Relaxed structures: GaAs0.9375P0.0625/In0.25Ga0.75P on Al0.375Ga0.625P(110)

Each layer is strained to the substrate's lattice, and an alloy is one quasirandom cell.

Bulk GaAs0.9375P0.0625, strained in its (110) plane (GaAs0.9375P0.0625), relaxed in r2SCAN+rVV10:
{"group": "Pmm2", "cell": {"a": 7.702, "b": 8.143, "c": 10.892}, "sites": [["As", "1a", 0, 0, 0.6273], ["As", "1b", 0, 0.5, 0.1279], ["As", "1b", 0, 0.5, 0.6274], ["As", "1c", 0.5, 0, 0.1272], ["As", "1c", 0.5, 0, 0.6274], ["As", "1d", 0.5, 0.5, 0.1272], ["As", "1d", 0.5, 0.5, 0.6269], ["As", "4i", 0.2487, 0.2491, 0.3761], ["As", "4i", 0.2492, 0.2491, 0.8784], ["Ga", "2e", 0.2447, 0, 0.0012], ["Ga", "2e", 0.25, 0, 0.4976], ["Ga", "2f", 0.2488, 0.5, 0.4966], ["Ga", "2f", 0.2494, 0.5, 0.9979], ["Ga", "2g", 0, 0.2439, 0.2442], ["Ga", "2g", 0, 0.25, 0.748], ["Ga", "2h", 0.5, 0.2493, 0.7487], ["Ga", "2h", 0.5, 0.2499, 0.2478], ["P", "1a", 0, 0, 0.1265]]}

Bulk In0.25Ga0.75P, strained in its (110) plane (12 Ga, 4 In and 16 P atoms), relaxed in r2SCAN+rVV10:
32
Lattice="7.7018 0 0 0 10.892 0 0 0 7.9387" pbc="T T T"
In 7.679 0.003 0.944
P 5.776 4.132 0.882
P 1.926 4.154 0.893
Ga 3.865 5.48 0.939
Ga 7.687 5.484 0.942
P 2.016 9.495 0.88
Ga 3.876 10.867 0.938
P 5.69 9.403 0.987
P 3.853 1.165 2.969
In 1.951 2.767 2.99
In 5.753 2.768 2.99
P 3.933 6.689 2.983
P 7.613 6.711 2.977
Ga 5.758 8.138 2.998
In 1.935 8.175 2.998
P 0 1.255 3.088
Ga 3.865 5.49 5.004
Ga 7.687 5.487 5.009
P 5.775 9.486 4.982
Ga 3.871 10.874 5.007
Ga 7.68 10.876 5.028
P 1.938 4.182 5.055
P 5.763 4.16 5.067
P 1.924 9.577 5.079
P 3.868 1.372 6.943
P 7.691 1.464 6.852
Ga 1.948 2.765 6.925
Ga 5.758 2.765 6.926
P 0.001 6.844 6.945
P 3.852 6.82 6.931
Ga 1.942 8.159 6.93
Ga 5.761 8.157 6.936

A superlattice of the two layers (30 As, 56 Ga, 8 In and 34 P atoms), relaxed in r2SCAN:
128
Lattice="7.7018 0 0 0 10.892 0 0 0 32.163" pbc="T T T"
Ga 3.852 0.073 0.941
Ga 7.698 0.074 0.972
As 1.926 4.075 1.008
As 5.775 4.086 1.01
Ga 3.851 5.514 0.969
Ga 7.7 5.513 0.959
As 1.924 9.543 1.012
As 5.776 9.538 0.995
As 3.86 1.35 3.016
As 7.692 1.357 3.031
Ga 5.775 2.784 3.046
As 3.861 6.828 3.022
As 7.692 6.827 3.016
Ga 1.926 8.231 3.044
Ga 1.927 2.764 3.051
Ga 5.776 8.271 3.08
Ga 3.894 0.02 5.056
Ga 7.66 0.02 5.057
As 1.927 4.093 5.073
As 5.777 4.098 5.074
Ga 0.002 5.509 5.055
Ga 3.85 5.509 5.055
As 1.926 9.542 5.075
P 5.777 9.543 5.072
As 3.86 1.357 7.092
As 7.696 1.362 7.082
Ga 1.928 2.771 7.101
Ga 5.777 2.782 7.103
As 3.861 6.828 7.087
As 7.695 6.827 7.092
Ga 1.927 8.225 7.104
Ga 5.778 8.26 7.059
Ga 3.861 0.054 9.14
Ga 7.696 0.055 9.117
As 1.929 4.099 9.143
As 5.778 4.095 9.137
Ga 3.862 5.52 9.133
Ga 7.695 5.518 9.142
As 1.926 9.544 9.134
As 5.78 9.526 9.147
As 3.861 1.351 11.191
As 7.697 1.352 11.154
Ga 1.928 2.762 11.177
Ga 5.779 2.773 11.165
As 3.861 6.845 11.169
As 7.697 6.83 11.193
Ga 1.925 8.237 11.173
Ga 5.782 8.271 11.246
Ga 3.894 0.032 13.239
Ga 7.662 0.029 13.186
As 1.937 4.084 13.205
As 5.772 4.1 13.185
Ga 0.008 5.5 13.224
Ga 3.85 5.504 13.179
As 1.928 9.544 13.212
P 5.778 9.55 13.245
As 7.692 1.43 15.159
Ga 5.757 2.815 15.233
As 3.865 6.784 15.227
Ga 1.947 8.198 15.225
Ga 5.76 8.239 15.227
As 3.87 1.341 15.302
Ga 1.951 2.797 15.262
As 7.694 6.823 15.262
P 1.925 4.146 17.188
P 5.778 4.11 17.175
P 2.015 9.463 17.165
Ga 3.872 5.45 17.273
Ga 7.681 5.455 17.283
P 5.689 9.365 17.291
Ga 3.878 10.814 17.298
In 7.675 10.85 17.27
P 3.848 1.139 19.299
In 1.95 2.741 19.279
In 5.753 2.732 19.281
P 3.931 6.658 19.307
P 7.613 6.68 19.304
In 1.932 8.14 19.288
Ga 5.757 8.098 19.301
P 0.003 1.227 19.401
Ga 7.685 5.449 21.327
Ga 3.863 5.453 21.325
P 5.774 9.455 21.283
Ga 3.868 10.841 21.325
Ga 7.681 10.843 21.341
P 1.936 4.143 21.358
P 5.762 4.12 21.369
P 1.923 9.54 21.379
P 7.69 1.422 23.174
Ga 1.944 2.727 23.231
Ga 5.758 2.727 23.234
P 3.85 6.788 23.248
Ga 1.938 8.127 23.239
Ga 5.761 8.127 23.239
P 3.866 1.338 23.254
P 7.7 6.81 23.255
P 1.923 4.117 25.137
P 5.775 4.095 25.131
P 2.012 9.46 25.133
Ga 3.863 5.442 25.191
Ga 7.686 5.446 25.183
P 5.688 9.373 25.227
Ga 3.872 10.833 25.182
In 7.678 10.867 25.219
P 3.85 1.139 27.205
In 1.951 2.743 27.242
P 3.933 6.639 27.242
P 7.611 6.674 27.213
In 1.936 8.13 27.248
Ga 5.753 8.095 27.226
In 5.75 2.743 27.25
P 0 1.233 27.368
Ga 7.683 5.457 29.245
P 5.774 9.451 29.194
Ga 3.87 10.834 29.229
P 5.769 4.121 29.343
P 1.928 4.153 29.315
Ga 3.865 5.458 29.282
P 1.924 9.542 29.325
Ga 7.679 10.832 29.297
P 3.856 1.358 31.129
P 7.694 1.358 31.177
Ga 1.923 2.701 31.156
Ga 5.775 2.696 31.187
P 0 6.82 31.167
P 3.849 6.83 31.188
Ga 5.776 8.149 31.153
Ga 1.923 8.152 31.194
